Relaxed structures from a DFT study of an N dangling bond (backed by two Si and one Ga) near the interface of Si3N4 on the polar faces of GaN

They can include metastable forms and reference structures, such as a clean host or a free molecule. Learned potentials proposed many of the starting structures, and made any amorphous part.

A reaction's end (Ga75H22N146Si50, net moment 1 μB), relaxed in r2SCAN:
293
Lattice="11.4786 0 0 -0.4415 11.4701 0 -0.2932 -0.2245 23.9293" pbc="T T T"
H 7.25 10.309 0.026
N 10.16 1.229 0.451
N 0.033 6.628 0.546
N 9.182 4.402 0.689
N 1.687 0.433 0.844
N 6.994 1.965 0.798
N 3.839 2.713 0.841
N 0.762 3.565 0.84
N 6.132 4.98 0.763
N 2.169 8.858 0.832
N 10.54 9.636 0.785
N 4.304 11.091 0.786
N 3.059 5.777 0.863
N 8.305 7.356 0.929
N 5.266 8.08 0.894
N 7.42 10.406 1.016
Ga 8.738 2.498 1.256
Ga 10.136 7.841 1.348
Ga 9.234 10.973 1.323
Ga 0.404 1.679 1.363
Ga 5.693 3.172 1.409
Ga 10.95 4.874 1.421
Ga 4.754 6.263 1.412
Ga 1.785 7.03 1.363
Ga 0.843 10.184 1.388
Ga 6.53 0.275 1.451
Ga 3.373 0.901 1.458
Ga 2.584 4.087 1.465
Ga 7.846 5.561 1.459
Ga 3.918 9.338 1.494
Ga 7 8.616 1.56
N 0.359 1.745 3.34
N 8.799 2.507 3.272
N 10.97 4.836 3.341
N 1.696 7.095 3.349
N 10.109 7.852 3.311
N 9.224 10.942 3.301
N 6.536 0.201 3.404
N 3.477 0.951 3.407
N 5.658 3.264 3.369
N 2.574 4.007 3.408
N 7.877 5.553 3.38
N 4.819 6.321 3.382
N 3.913 9.368 3.413
N 0.818 10.127 3.363
N 7.005 8.617 3.464
Ga 1.685 0.455 3.99
Ga 10.095 1.242 3.995
Ga 7.016 2.001 3.963
Ga 3.905 2.738 4.028
Ga 0.806 3.514 3.999
Ga 9.212 4.271 3.982
Ga 6.105 5.034 4.02
Ga 3.028 5.813 3.981
Ga -0.048 6.607 4.013
Ga 8.354 7.339 4.016
Ga 2.125 8.866 4.022
Ga 10.534 9.651 3.978
Ga 7.46 10.432 4.009
Ga 5.232 8.087 4.058
Ga 4.347 11.161 4.058
N 7.014 1.994 5.934
N 9.218 4.28 5.933
N 3.028 5.816 5.945
N 10.534 9.656 5.938
N 1.692 0.465 5.963
N 10.099 1.232 5.959
N 3.909 2.749 5.977
N 0.815 3.519 5.955
N 6.119 5.04 5.962
N -0.06 6.592 5.959
N 8.347 7.351 5.956
N 5.232 8.104 5.992
N 2.135 8.884 5.971
N 7.46 10.422 5.961
N 4.348 11.167 6.002
Ga 6.565 0.216 6.602
Ga 3.451 0.974 6.624
Ga 0.385 1.74 6.626
Ga 8.77 2.499 6.592
Ga 5.68 3.251 6.594
Ga 2.586 4.034 6.593
Ga 10.982 4.799 6.585
Ga 7.889 5.56 6.564
Ga 4.79 6.308 6.6
Ga 1.717 7.094 6.593
Ga 10.107 7.885 6.598
Ga 7.01 8.632 6.578
Ga 3.899 9.378 6.614
Ga 0.814 10.16 6.623
Ga 9.222 10.921 6.614
N 8.77 2.504 8.547
N 5.677 3.246 8.546
N 2.593 4.034 8.549
N 10.993 4.807 8.533
N 7.886 5.574 8.501
N 4.797 6.301 8.547
N 1.724 7.101 8.535
N 10.113 7.913 8.545
N 7.004 8.637 8.521
N 6.554 0.204 8.563
N 3.452 0.978 8.58
N 0.399 1.743 8.601
N 3.899 9.367 8.553
N 0.825 10.162 8.595
N 9.223 10.924 8.576
Ga 9.211 4.31 9.131
Ga -0.048 6.614 9.136
Ga 8.341 7.363 9.122
Ga 5.242 8.094 9.144
Ga 10.101 1.24 9.21
Ga 7.002 1.987 9.194
Ga 3.906 2.763 9.216
Ga 0.844 3.542 9.216
Ga 6.136 5.028 9.158
Ga 3.022 5.815 9.199
Ga 2.141 8.871 9.227
Ga 7.451 10.407 9.19
Ga 4.324 11.151 9.178
Ga 1.714 0.457 9.29
Ga 10.553 9.684 9.28
N 8.35 7.385 11.038
N 9.205 4.348 11.056
N 6.15 4.995 11.108
N 3.019 5.823 11.143
N -0.053 6.655 11.056
N 5.255 8.061 11.08
N 4.284 11.105 11.114
N 10.091 1.258 11.164
N 7.003 1.968 11.162
N 3.905 2.772 11.172
N 0.85 3.594 11.199
N 2.154 8.845 11.185
N 7.439 10.404 11.159
N 1.731 0.447 11.283
N 10.562 9.742 11.298
Ga 10.963 4.893 11.649
Ga 6.485 0.161 11.721
Ga 8.783 2.572 11.707
Ga 7.878 5.632 11.719
Ga 4.809 6.264 11.707
Ga 10.097 7.908 11.731
Ga 7.007 8.596 11.709
Ga 5.679 3.23 11.78
Ga 1.682 7.062 11.819
Ga 3.94 9.292 11.759
Ga 3.506 0.982 11.862
Ga 0.393 1.799 11.857
Ga 2.617 4.075 11.919
Ga 9.142 11.004 11.861
Ga 0.933 10.114 12.014
H 0.1 0.468 13.394
H -0.546 11.19 13.445
N 6.082 -0.026 13.545
H 3.829 1.151 13.458
N 8.943 2.944 13.562
N 10.794 5.201 13.585
N 8.087 5.778 13.637
N 5.016 6.099 13.603
N 10.003 7.825 13.631
N 6.987 8.28 13.598
N 1.407 7.118 13.742
N 2.951 4.272 13.796
N 4.064 8.673 13.751
N 5.573 3.137 13.857
N 8.987 -0.015 13.953
H -0.013 4.533 13.995
N 1.577 9.8 13.982
H 6.543 3.372 14.098
Si 9.151 4.57 14.085
H 4.265 9.611 14.135
Si 8.406 7.421 14.154
Si 5.5 7.605 14.199
Si -0.215 6.836 14.268
H 0.447 2.642 14.422
Si 4.557 4.644 14.352
Si 2.391 8.323 14.491
H 9.266 10.944 14.506
Si 5.544 1.31 14.554
Si 6.927 11.169 14.627
Si 8.802 1.705 14.723
N 0.544 3.374 15.132
N 7.214 1.37 15.275
Si 2.169 3.887 15.256
Si 0.885 10.569 15.275
N 1.491 0.786 15.504
N 10.659 10.603 15.723
N 3.355 2.712 15.84
N 9.206 4.317 15.75
N 4.629 0.427 15.905
N 10.081 1.812 15.912
N 5.696 7.631 15.912
N 8.472 7.858 15.862
N 6.571 10.16 15.933
N -0.388 6.781 16.019
N 4.701 4.81 16.085
Si 10.611 3.436 16.166
N 2.804 8.022 16.179
Si -0.128 0.773 16.302
Si 2.997 1.153 16.279
H 9.055 5.104 16.368
N 1.944 5.232 16.391
Si 7.036 8.578 16.447
Si 9.806 7.577 16.906
Si 4.376 7.905 16.907
N 1.298 10.021 16.92
Si 5.256 10.846 16.924
Si 4.526 3.316 16.976
H 6.403 2.032 17.056
Si 3.44 5.373 17.199
Si 0.496 5.733 17.153
Si -0.354 10.177 17.336
N 4.249 9.552 17.545
N 11.073 4.184 17.609
Si 2.515 9.145 17.616
N 5.681 2.334 17.717
H 6.808 6.031 17.839
N 2.578 1.335 17.929
N -0.147 0.3 18.027
N 10.311 8.892 17.967
N 9.396 6.418 18.09
N 4.06 6.674 18.104
N 6.85 0.102 18.177
N 3.486 3.98 18.193
N 7.087 8.751 18.16
H 2.04 0.592 18.349
N 0.606 6.723 18.593
H 8.727 2.119 18.679
Si 7.924 5.974 18.796
Si 2.663 2.712 18.937
Si 7.368 10.344 18.888
Si 10.058 3.865 19.05
N 9.636 2.186 19.13
Si 5.908 1.256 19.152
N 8.35 4.407 19.333
N 2.104 8.829 19.349
Si 10.355 0.667 19.437
Si 10.564 6.493 19.375
N 8.974 10.652 19.519
Si 6.499 8.107 19.724
Si 10.105 9.275 19.665
Si 4.274 6.256 19.828
Si 1.604 7.246 19.948
N 4.971 -0.084 19.956
N 1.29 3.007 19.969
N 3.805 2.284 20.123
N 10.923 4.955 20.076
N 5.426 4.883 20.167
N 2.564 5.838 20.277
N 7.496 6.841 20.251
N 9.898 7.747 20.329
N 4.891 7.904 20.277
N 6.634 9.736 20.324
N 6.396 2.456 20.368
Si 7.113 4.019 20.437
N 2.137 0.301 20.516
Si 1.119 4.634 20.615
N -0.032 9.869 20.619
Si 1.715 10.045 20.596
Si 3.771 0.724 20.8
Si 4.892 3.35 20.756
Si 4.777 9.719 20.811
N 10.985 0.919 21.148
Si 1.126 1.581 21.062
H -0.389 10.687 21.13
Si 8.69 7.351 21.478
H 0.166 8.216 21.526
N 0.705 7.35 21.567
N 3.136 9.861 21.688
Si 7.258 10.078 21.923
N 8.362 0.269 22.158
N 7.362 4.286 22.175
N 0.77 4.816 22.324
N 8.201 8.728 22.325
N 4.516 3.625 22.415
N 9.545 6.01 22.369
N 5.528 10.133 22.412
H 7.562 0.806 22.514
N 4.076 0.928 22.476
Si 9.8 1.246 22.51
N 1.673 2.288 22.543
N 10.118 3.021 22.526
H 5.494 6.11 22.56
Si -0.164 6.225 22.654
Si 8.967 4.382 22.841
Si 5.785 4.713 22.942
Si 3.427 2.396 23.049
Si 0.378 3.34 23.048
Si 4.051 10.818 22.965
H 1.934 8.634 23.739
H 10.177 9.398 23.693
H 7.957 7.29 23.847
H 5.013 7.913 23.803

A reaction's end (Ga75H22N146Si50, net moment 1 μB), relaxed in HSE06:
293
Lattice="11.4786 0 0 -0.4415 11.4701 0 -0.2932 -0.2245 23.9293" pbc="T T T"
H 7.254 10.304 0.024
N 10.162 1.229 0.451
N 0.029 6.628 0.539
N 9.182 4.402 0.684
N 6.996 1.965 0.817
N 3.841 2.713 0.837
N 0.763 3.565 0.836
N 6.131 4.98 0.757
N 2.168 8.859 0.838
N 10.541 9.637 0.792
N 4.307 11.088 0.778
N 1.689 0.433 0.863
N 3.057 5.777 0.883
N 8.306 7.359 0.928
N 5.267 8.08 0.9
N 7.42 10.403 1.013
Ga 8.741 2.499 1.256
Ga 9.234 10.972 1.324
Ga 0.406 1.681 1.364
Ga 5.693 3.173 1.409
Ga 10.951 4.875 1.413
Ga 4.755 6.263 1.415
Ga 1.781 7.031 1.365
Ga 10.136 7.841 1.35
Ga 0.843 10.184 1.398
Ga 6.532 0.271 1.452
Ga 3.379 0.901 1.456
Ga 2.584 4.083 1.465
Ga 7.846 5.563 1.452
Ga 3.919 9.339 1.497
Ga 7.001 8.616 1.563
N 0.359 1.746 3.341
N 8.801 2.509 3.272
N 10.971 4.837 3.335
N 10.109 7.852 3.312
N 9.223 10.942 3.302
N 6.536 0.199 3.405
N 3.48 0.951 3.408
N 5.657 3.265 3.37
N 2.574 4.004 3.409
N 7.878 5.554 3.374
N 4.82 6.322 3.385
N 1.695 7.096 3.352
N 3.913 9.37 3.416
N 0.819 10.127 3.37
N 7.006 8.618 3.467
Ga 1.687 0.456 3.99
Ga 10.096 1.242 3.994
Ga 7.016 2 3.958
Ga 3.905 2.737 4.029
Ga 0.806 3.515 3.997
Ga 9.214 4.273 3.978
Ga 6.106 5.035 4.019
Ga 3.028 5.812 3.977
Ga -0.048 6.607 4.013
Ga 8.355 7.339 4.015
Ga 2.126 8.866 4.027
Ga 10.534 9.651 3.98
Ga 7.46 10.432 4.011
Ga 5.232 8.089 4.061
Ga 4.348 11.162 4.062
N 7.013 1.994 5.933
N 9.219 4.283 5.928
N 3.028 5.815 5.944
N 10.535 9.655 5.938
N 1.696 0.465 5.966
N 10.1 1.231 5.956
N 3.909 2.747 5.981
N 0.815 3.519 5.953
N 6.119 5.041 5.96
N -0.06 6.594 5.958
N 8.348 7.352 5.955
N 5.231 8.105 5.995
N 2.137 8.884 5.976
N 7.459 10.422 5.961
N 4.349 11.167 6.007
Ga 6.567 0.216 6.603
Ga 3.453 0.972 6.629
Ga 0.387 1.739 6.623
Ga 8.771 2.501 6.583
Ga 5.68 3.253 6.59
Ga 2.586 4.034 6.592
Ga 10.983 4.801 6.581
Ga 7.889 5.562 6.561
Ga 4.789 6.309 6.599
Ga 1.717 7.094 6.594
Ga 10.108 7.886 6.6
Ga 7.01 8.632 6.578
Ga 3.9 9.38 6.62
Ga 0.813 10.159 6.626
Ga 9.222 10.919 6.611
N 8.771 2.508 8.535
N 5.674 3.251 8.543
N 2.594 4.034 8.55
N 10.997 4.81 8.527
N 7.886 5.576 8.496
N 4.796 6.302 8.547
N 1.724 7.102 8.537
N 10.114 7.915 8.546
N 7.003 8.637 8.52
N 6.556 0.206 8.568
N 3.458 0.974 8.595
N 0.401 1.741 8.598
N 3.899 9.371 8.565
N 0.821 10.161 8.598
N 9.222 10.92 8.565
Ga 9.215 4.315 9.12
Ga -0.049 6.616 9.137
Ga 8.342 7.365 9.12
Ga 5.244 8.093 9.145
Ga 10.096 1.232 9.199
Ga 7.004 1.996 9.179
Ga 3.907 2.767 9.213
Ga 0.842 3.542 9.213
Ga 6.137 5.031 9.156
Ga 3.022 5.815 9.198
Ga 2.136 8.871 9.23
Ga 7.459 10.405 9.191
Ga 4.335 11.149 9.188
Ga 1.712 0.451 9.285
Ga 10.545 9.689 9.296
N 9.209 4.36 11.04
N 8.349 7.388 11.034
N 10.087 1.254 11.133
N 7.004 1.989 11.145
N 6.152 4.999 11.107
N 3.017 5.82 11.145
N -0.052 6.652 11.056
N 5.253 8.058 11.083
N 7.438 10.402 11.149
N 3.908 2.773 11.184
N 0.847 3.582 11.188
N 2.151 8.848 11.19
N 4.305 11.103 11.154
N 1.734 0.444 11.291
N 10.55 9.749 11.299
Ga 10.965 4.889 11.649
Ga 6.53 0.192 11.695
Ga 8.795 2.579 11.681
Ga 7.885 5.636 11.716
Ga 4.808 6.262 11.706
Ga 10.097 7.914 11.729
Ga 7.009 8.6 11.702
Ga 3.511 0.983 11.815
Ga 0.369 1.784 11.791
Ga 5.686 3.242 11.786
Ga 1.678 7.063 11.821
Ga 3.934 9.277 11.763
Ga 2.603 4.079 11.92
Ga 0.913 10.105 12.026
Ga 9.122 11.027 11.953
H 0.3 1.78 13.338
H 0.082 0.033 13.376
N 6.113 0.084 13.549
H 3.913 1.202 13.509
N 8.942 2.97 13.527
N 10.799 5.195 13.588
N 8.091 5.789 13.631
N 5.01 6.097 13.603
N 10.01 7.816 13.627
N 6.988 8.289 13.598
H 10.742 10.9 13.623
N 1.407 7.117 13.745
N 8.91 0.059 13.785
N 2.932 4.269 13.803
N 4.069 8.669 13.756
N 5.547 3.147 13.865
H -0.023 4.526 14.014
N 1.592 9.793 13.997
H 6.516 3.352 14.126
Si 9.15 4.576 14.082
Si 8.416 7.428 14.152
Si 5.506 7.597 14.198
H 4.246 9.587 14.181
Si -0.215 6.828 14.268
Si 4.537 4.647 14.352
Si 5.37 1.323 14.53
H 0.441 2.66 14.466
Si 2.389 8.317 14.499
Si 8.87 1.631 14.568
Si 6.996 11.127 14.577
N 7.184 1.344 15.176
N 0.535 3.387 15.178
Si 2.158 3.893 15.275
Si 0.888 10.559 15.292
N 1.467 0.781 15.501
N 9.191 4.322 15.745
N 3.354 2.696 15.828
N 10.68 10.559 15.754
N 4.593 0.409 15.904
N 10.053 1.799 15.861
N 5.705 7.625 15.908
N 8.478 7.862 15.861
N 6.562 10.161 15.898
N -0.391 6.777 16.019
N 4.675 4.806 16.084
Si 10.579 3.422 16.168
N 2.814 8.017 16.185
Si -0.174 0.736 16.266
Si 2.955 1.146 16.293
H 9.068 5.118 16.355
N 1.936 5.232 16.41
Si 7.042 8.583 16.433
Si 9.816 7.589 16.906
Si 4.388 7.899 16.905
N 1.335 10.045 16.943
Si 5.255 10.841 16.902
Si 4.505 3.313 16.969
H 6.382 2.022 17.055
Si 3.43 5.375 17.208
Si 0.474 5.721 17.157
Si -0.323 10.183 17.357
N 4.266 9.542 17.538
N 11.042 4.183 17.611
Si 2.535 9.14 17.62
N 5.657 2.322 17.702
H 6.81 6.046 17.839
N 2.548 1.348 17.934
N -0.157 0.312 18.018
N 10.339 8.889 17.978
N 9.401 6.429 18.091
N 4.066 6.673 18.106
N 7.089 8.764 18.147
N 6.837 0.109 18.155
N 3.485 3.977 18.195
H 1.975 0.624 18.337
N 0.605 6.716 18.593
H 8.681 2.139 18.805
Si 7.93 5.984 18.792
Si 2.661 2.714 18.945
Si 7.364 10.353 18.874
Si 5.886 1.258 19.144
N 9.636 2.196 19.138
Si 10.052 3.874 19.05
N 8.349 4.418 19.336
N 2.114 8.822 19.348
Si 10.356 0.672 19.43
Si 10.565 6.501 19.379
N 8.97 10.658 19.51
Si 6.502 8.116 19.712
Si 10.104 9.28 19.66
Si 4.276 6.261 19.827
N 4.973 -0.086 19.949
Si 1.603 7.242 19.94
N 1.298 3.015 19.979
N 3.821 2.27 20.108
N 10.923 4.962 20.078
N 5.424 4.887 20.175
N 7.494 6.849 20.243
N 6.397 2.467 20.346
N 2.566 5.841 20.274
N 9.894 7.755 20.334
N 4.896 7.912 20.268
N 6.634 9.746 20.311
Si 7.105 4.037 20.433
N 2.136 0.302 20.512
Si 1.117 4.643 20.615
N -0.027 9.875 20.603
Si 1.718 10.045 20.584
Si 3.77 0.713 20.799
Si 4.895 3.346 20.751
Si 4.781 9.724 20.801
Si 1.128 1.584 21.061
H -0.379 10.692 21.115
N 10.989 0.917 21.15
Si 8.684 7.354 21.472
H 0.154 8.205 21.499
N 0.696 7.344 21.551
N 3.142 9.875 21.673
Si 7.26 10.08 21.911
N 8.37 0.265 22.161
N 7.36 4.287 22.171
N 0.768 4.817 22.323
N 8.189 8.726 22.321
N 4.517 3.616 22.409
N 9.539 6.011 22.365
N 5.531 10.137 22.399
H 7.57 0.803 22.507
N 4.075 0.927 22.473
Si 9.807 1.244 22.512
N 1.675 2.289 22.543
N 10.12 3.019 22.529
H 5.483 6.103 22.555
Si -0.173 6.222 22.643
Si 8.967 4.382 22.837
Si 5.783 4.708 22.935
Si 3.426 2.393 23.045
Si 0.377 3.341 23.044
Si 4.056 10.819 22.956
H 1.931 8.639 23.748
H 10.183 9.4 23.702
H 7.962 7.298 23.849
H 5.015 7.913 23.812

A reaction's end (Ga75H22N146Si50, net moment 1 μB), relaxed in HSE06:
293
Lattice="11.4786 0 0 -0.4415 11.4701 0 -0.2932 -0.2245 23.9293" pbc="T T T"
H 7.25 10.304 0.026
N 10.162 1.23 0.451
N 0.03 6.629 0.539
N 9.183 4.403 0.685
N 6.996 1.965 0.817
N 3.841 2.714 0.838
N 0.763 3.565 0.836
N 6.132 4.98 0.76
N 2.168 8.859 0.838
N 10.54 9.637 0.793
N 4.306 11.088 0.779
N 1.687 0.433 0.863
N 3.057 5.777 0.883
N 8.307 7.359 0.93
N 5.267 8.08 0.901
N 7.42 10.403 1.014
Ga 8.74 2.499 1.257
Ga 9.233 10.972 1.325
Ga 0.405 1.681 1.364
Ga 5.693 3.174 1.409
Ga 10.952 4.875 1.414
Ga 4.755 6.262 1.416
Ga 1.782 7.031 1.365
Ga 10.136 7.841 1.352
Ga 0.843 10.183 1.398
Ga 6.531 0.271 1.453
Ga 3.378 0.902 1.456
Ga 2.584 4.084 1.466
Ga 7.846 5.562 1.455
Ga 3.919 9.339 1.497
Ga 7.001 8.616 1.565
N 0.357 1.746 3.341
N 8.8 2.508 3.273
N 10.969 4.836 3.336
N 10.108 7.85 3.314
N 9.223 10.942 3.304
N 6.536 0.198 3.406
N 3.479 0.951 3.407
N 5.657 3.265 3.37
N 2.573 4.004 3.409
N 7.878 5.553 3.377
N 4.82 6.321 3.386
N 1.694 7.094 3.352
N 3.913 9.367 3.416
N 0.817 10.126 3.37
N 7.006 8.616 3.468
Ga 1.686 0.456 3.987
Ga 10.095 1.241 3.996
Ga 7.016 2 3.959
Ga 3.905 2.737 4.028
Ga 0.805 3.514 3.998
Ga 9.213 4.271 3.981
Ga 6.106 5.033 4.021
Ga 3.028 5.811 3.977
Ga -0.049 6.605 4.015
Ga 8.354 7.337 4.018
Ga 2.125 8.865 4.025
Ga 10.533 9.65 3.981
Ga 7.459 10.431 4.013
Ga 5.233 8.087 4.061
Ga 4.347 11.161 4.06
N 7.013 1.992 5.933
N 9.217 4.28 5.933
N 3.027 5.814 5.944
N 10.532 9.654 5.941
N 1.692 0.464 5.962
N 10.098 1.23 5.96
N 3.909 2.747 5.978
N 0.813 3.518 5.954
N 6.119 5.038 5.963
N -0.061 6.59 5.96
N 8.346 7.348 5.958
N 5.232 8.102 5.994
N 2.135 8.881 5.973
N 7.459 10.42 5.964
N 4.348 11.165 6.003
Ga 6.565 0.215 6.602
Ga 3.451 0.971 6.623
Ga 0.385 1.738 6.623
Ga 8.768 2.498 6.59
Ga 5.679 3.249 6.593
Ga 2.586 4.032 6.592
Ga 10.981 4.798 6.585
Ga 7.888 5.558 6.566
Ga 4.789 6.306 6.6
Ga 1.717 7.091 6.593
Ga 10.106 7.882 6.6
Ga 7.009 8.63 6.58
Ga 3.899 9.376 6.616
Ga 0.814 10.158 6.621
Ga 9.221 10.919 6.616
N 8.768 2.502 8.545
N 5.676 3.243 8.545
N 2.592 4.032 8.547
N 10.991 4.805 8.534
N 7.885 5.571 8.503
N 4.796 6.298 8.547
N 1.722 7.097 8.536
N 10.111 7.909 8.547
N 7.003 8.635 8.524
N 6.554 0.202 8.564
N 3.452 0.975 8.579
N 0.397 1.741 8.598
N 3.898 9.364 8.555
N 0.823 10.158 8.593
N 9.221 10.921 8.578
Ga 9.21 4.308 9.131
Ga -0.049 6.611 9.137
Ga 8.339 7.36 9.124
Ga 5.241 8.09 9.145
Ga 10.099 1.238 9.205
Ga 7 1.985 9.193
Ga 3.904 2.76 9.214
Ga 0.843 3.54 9.213
Ga 6.134 5.024 9.159
Ga 3.021 5.811 9.199
Ga 2.139 8.868 9.224
Ga 7.449 10.405 9.191
Ga 4.325 11.149 9.18
Ga 1.713 0.453 9.285
Ga 10.552 9.681 9.279
N 8.348 7.381 11.039
N 9.205 4.344 11.057
N 6.149 4.99 11.11
N 3.018 5.82 11.145
N -0.055 6.651 11.057
N 5.254 8.055 11.082
N 4.286 11.099 11.117
N 10.088 1.256 11.159
N 7.002 1.966 11.162
N 3.904 2.768 11.17
N 0.85 3.592 11.194
N 2.152 8.842 11.183
N 7.437 10.401 11.163
N 1.728 0.441 11.273
N 10.559 9.738 11.299
Ga 10.963 4.888 11.649
Ga 6.483 0.162 11.724
Ga 8.783 2.569 11.708
Ga 7.878 5.627 11.72
Ga 4.809 6.259 11.709
Ga 10.094 7.903 11.733
Ga 7.005 8.591 11.712
Ga 0.394 1.794 11.843
Ga 5.675 3.224 11.778
Ga 1.679 7.061 11.819
Ga 3.937 9.286 11.756
Ga 3.502 0.975 11.86
Ga 2.617 4.072 11.917
Ga 9.142 11.003 11.852
Ga 0.932 10.112 12.008
H 0.113 0.434 13.4
H 3.788 1.138 13.453
H -0.548 11.164 13.462
N 6.088 0 13.553
N 8.944 2.943 13.562
N 10.798 5.196 13.586
N 8.091 5.771 13.636
N 5.02 6.089 13.605
N 9.997 7.816 13.632
N 6.984 8.27 13.6
N 1.4 7.123 13.743
N 4.061 8.666 13.749
N 2.948 4.275 13.798
N 5.569 3.129 13.868
N 8.989 -0.005 13.96
H -0.013 4.53 14.001
N 1.575 9.799 13.981
H 6.537 3.372 14.102
Si 9.158 4.567 14.082
H 4.265 9.599 14.135
Si 8.403 7.412 14.155
Si 5.497 7.596 14.199
Si -0.219 6.832 14.267
H 0.456 2.639 14.438
Si 4.55 4.638 14.359
Si 2.387 8.325 14.49
H 9.267 10.957 14.514
Si 5.567 1.327 14.575
Si 6.93 11.181 14.633
Si 8.813 1.71 14.728
N 0.55 3.376 15.14
N 7.227 1.376 15.29
Si 2.172 3.896 15.263
Si 0.891 10.572 15.276
N 1.498 0.788 15.51
N 9.211 4.314 15.746
N 10.667 10.612 15.723
N 3.357 2.722 15.841
N 4.638 0.445 15.907
N 10.094 1.817 15.911
N 5.695 7.633 15.91
N 8.469 7.855 15.862
N 6.572 10.165 15.932
N -0.394 6.778 16.017
N 4.691 4.814 16.09
Si 10.616 3.44 16.166
N 2.805 8.025 16.18
Si -0.116 0.777 16.303
Si 3.004 1.162 16.28
H 9.059 5.098 16.365
N 1.939 5.236 16.399
Si 7.034 8.581 16.442
Si 9.805 7.576 16.905
Si 4.378 7.911 16.906
N 1.299 10.023 16.917
Si 5.26 10.854 16.924
Si 4.52 3.322 16.981
H 6.395 2.03 17.061
Si 3.434 5.379 17.203
Si 0.486 5.736 17.154
Si -0.351 10.181 17.334
N 4.247 9.558 17.534
N 11.068 4.194 17.609
Si 2.516 9.146 17.61
N 5.672 2.335 17.718
H 6.809 6.042 17.844
N 2.577 1.345 17.926
N -0.143 0.302 18.027
N 10.311 8.894 17.959
N 9.4 6.419 18.092
N 4.058 6.681 18.103
N 6.838 0.108 18.178
N 3.488 3.988 18.201
N 7.084 8.758 18.156
H 2.04 0.602 18.344
N 0.604 6.729 18.589
H 8.725 2.131 18.712
Si 7.929 5.98 18.799
Si 2.669 2.715 18.941
Si 7.362 10.35 18.882
Si 10.06 3.876 19.049
N 9.648 2.196 19.128
Si 5.893 1.265 19.153
N 8.354 4.415 19.338
N 2.108 8.83 19.342
Si 10.361 0.672 19.436
Si 10.567 6.5 19.377
N 8.972 10.66 19.508
Si 6.5 8.112 19.719
Si 10.103 9.283 19.653
Si 4.274 6.262 19.823
Si 1.602 7.249 19.939
N 4.974 -0.083 19.956
N 1.301 3.016 19.973
N 3.819 2.276 20.116
N 10.93 4.963 20.074
N 5.425 4.889 20.176
N 7.496 6.846 20.249
N 2.563 5.845 20.273
N 9.894 7.757 20.326
N 4.893 7.911 20.27
N 6.636 9.74 20.32
N 6.397 2.467 20.362
Si 7.109 4.034 20.437
N 2.137 0.306 20.509
Si 1.124 4.644 20.613
N -0.029 9.876 20.599
Si 1.718 10.049 20.583
Si 3.771 0.717 20.802
Si 4.895 3.35 20.756
Si 4.781 9.727 20.803
N 10.99 0.922 21.149
Si 1.131 1.588 21.058
H -0.383 10.691 21.113
N 0.695 7.348 21.549
Si 8.688 7.356 21.473
H 0.152 8.209 21.5
N 3.14 9.876 21.674
Si 7.261 10.079 21.917
N 8.371 0.265 22.16
N 7.363 4.29 22.174
N 0.77 4.818 22.322
N 8.196 8.727 22.323
N 4.517 3.621 22.413
N 9.543 6.012 22.363
N 5.53 10.136 22.403
H 7.568 0.807 22.494
N 4.072 0.928 22.476
Si 9.807 1.246 22.514
N 1.675 2.292 22.541
N 10.12 3.021 22.529
H 5.487 6.107 22.558
Si -0.17 6.223 22.644
Si 8.968 4.384 22.839
Si 5.785 4.711 22.937
Si 3.427 2.396 23.047
Si 0.378 3.342 23.044
Si 4.054 10.82 22.958
H 1.932 8.639 23.748
H 10.18 9.398 23.704
H 5.015 7.912 23.813
H 7.963 7.297 23.851
